Relaxed structures from a DFT study of a free-standing 1.35 nm thick (11-20) film of Ru (P63/mmc); 10 atomic layers

They can include metastable forms, forms that only their symmetry keeps from distorting, and reference structures, such as a clean host or a free molecule. Many lattices were held, and may come from another functional.

A film (20 Ru atoms), relaxed in PBEsol:
20
Lattice="4.2646 0 0 0 4.6915 0 0 0 27.2" pbc="T T F"
Ru 1.066 1.601 7.659
Ru 3.198 3.09 7.659
Ru 3.198 0.737 8.903
Ru 1.066 3.955 8.903
Ru 1.066 1.568 10.233
Ru 3.198 3.124 10.233
Ru 3.198 0.777 11.588
Ru 1.066 3.915 11.588
Ru 1.066 1.564 12.93
Ru 3.198 3.127 12.93
Ru 3.198 0.781 14.27
Ru 1.066 3.91 14.27
Ru 1.066 1.569 15.612
Ru 3.198 3.123 15.612
Ru 3.198 0.778 16.967
Ru 1.066 3.913 16.967
Ru 1.066 1.609 18.297
Ru 3.198 3.082 18.297
Ru 3.198 0.745 19.541
Ru 1.066 3.947 19.541

A film (20 Ru atoms), relaxed in r2SCAN:
20
Lattice="4.2646 0 0 0 4.6915 0 0 0 27.2" pbc="T T F"
Ru 1.066 1.59 7.597
Ru 3.198 3.102 7.597
Ru 3.198 0.736 8.858
Ru 1.066 3.956 8.858
Ru 1.066 1.564 10.199
Ru 3.198 3.127 10.199
Ru 3.198 0.779 11.571
Ru 1.066 3.913 11.571
Ru 1.066 1.564 12.926
Ru 3.198 3.128 12.926
Ru 3.198 0.782 14.274
Ru 1.066 3.91 14.274
Ru 1.066 1.567 15.629
Ru 3.198 3.124 15.629
Ru 3.198 0.781 17.001
Ru 1.066 3.91 17.001
Ru 1.066 1.61 18.342
Ru 3.198 3.082 18.342
Ru 3.198 0.756 19.603
Ru 1.066 3.936 19.603

A film (20 Ru atoms, net moment 4.1 μB), relaxed in r2SCAN:
20
Lattice="4.2646 0 0 0 4.6915 0 0 0 27.2" pbc="T T F"
Ru 1.066 1.576 7.598
Ru 3.198 3.116 7.598
Ru 3.198 0.747 8.86
Ru 1.066 3.945 8.86
Ru 1.066 1.565 10.199
Ru 3.198 3.127 10.199
Ru 3.198 0.777 11.569
Ru 1.066 3.915 11.569
Ru 1.066 1.562 12.925
Ru 3.198 3.129 12.925
Ru 3.198 0.783 14.275
Ru 1.066 3.908 14.275
Ru 1.066 1.569 15.631
Ru 3.198 3.123 15.631
Ru 3.198 0.781 17.001
Ru 1.066 3.91 17.001
Ru 1.066 1.599 18.34
Ru 3.198 3.093 18.34
Ru 3.198 0.77 19.602
Ru 1.066 3.921 19.602
